Relaxed crystal structures

Na3GeTe3 (P21/c), relaxed in r2SCAN:
{"group": "P2_1/c", "cell": {"a": 8.857, "b": 12.998, "c": 8.932, "beta": 119.42}, "sites": [["Na", "4e", 0.0086, 0.1544, 0.0274], ["Na", "4e", 0.2358, 0.0604, 0.526], ["Na", "4e", 0.469, 0.7317, 0.231], ["Ge", "4e", 0.3467, 0.0099, 0.9629], ["Te", "4e", 0.1596, 0.6192, 0.2228], ["Te", "4e", 0.2545, 0.1979, 0.8643], ["Te", "4e", 0.3337, 0.5305, 0.7393]]}

GePo2O6 (P21/c), relaxed in r2SCAN:
{"group": "P2_1/c", "cell": {"a": 5.257, "b": 6.595, "c": 9.045, "beta": 123.88}, "sites": [["Ge", "2a", 0, 0, 0], ["Po", "4e", 0.3055, 0.1347, 0.7825], ["O", "4e", 0.1479, 0.0729, 0.2359], ["O", "4e", 0.255, 0.7344, 0.5863], ["O", "4e", 0.3256, 0.1478, 1.0178]]}

NaGeTe2 (P-1), relaxed in r2SCAN:
{"group": "P-1", "cell": {"a": 7.696, "b": 9.715, "c": 11.879, "alpha": 73.96, "beta": 78.15, "gamma": 71.32}, "sites": [["Na", "1a", 0, 0, 0], ["Na", "1f", 0.5, 0, 0.5], ["Na", "2i", 0.0099, 0.3462, 0.685], ["Na", "2i", 0.4744, 0.321, 0.1748], ["Ge", "2i", 0.0305, 0.0459, 0.2982], ["Ge", "2i", 0.0429, 0.7485, 0.601], ["Ge", "2i", 0.0635, 0.6076, 0.9485], ["Te", "2i", 0.2295, 0.3264, 0.4252], ["Te", "2i", 0.2251, 0.1574, 0.1032], ["Te", "2i", 0.2452, 0.0055, 0.7487], ["Te", "2i", 0.2565, 0.6599, 0.0723], ["Te", "2i", 0.2548, 0.5351, 0.7479], ["Te", "2i", 0.2729, 0.8101, 0.4067]]}

Cs2GeTe4 (Pnma), relaxed in r2SCAN:
{"group": "Pnma", "cell": {"a": 12.854, "b": 11.668, "c": 7.763}, "sites": [["Cs", "8d", 0.1465, 0.0552, 0.0981], ["Ge", "4c", 0.4361, 0.25, 0.9943], ["Te", "4c", 0.29, 0.25, 0.7654], ["Te", "4c", 0.3837, 0.25, 0.3127], ["Te", "8d", 0.0658, 0.0781, 0.5843]]}

Cs3GeTe3 (C2/c), relaxed in r2SCAN:
{"group": "C2/c", "cell": {"a": 17.258, "b": 14.605, "c": 10.358, "beta": 96.78}, "sites": [["Cs", "4e", 0, 0.0828, 0.25], ["Cs", "4e", 0, 0.4031, 0.25], ["Cs", "8f", 0.091, 0.2982, 0.6255], ["Cs", "8f", 0.2223, 0.0207, 0.7011], ["Ge", "8f", 0.1819, 0.2565, 0.0384], ["Te", "8f", 0.0899, 0.1311, 0.9291], ["Te", "8f", 0.1212, 0.4166, 0.9713], ["Te", "8f", 0.1881, 0.238, 0.2909]]}
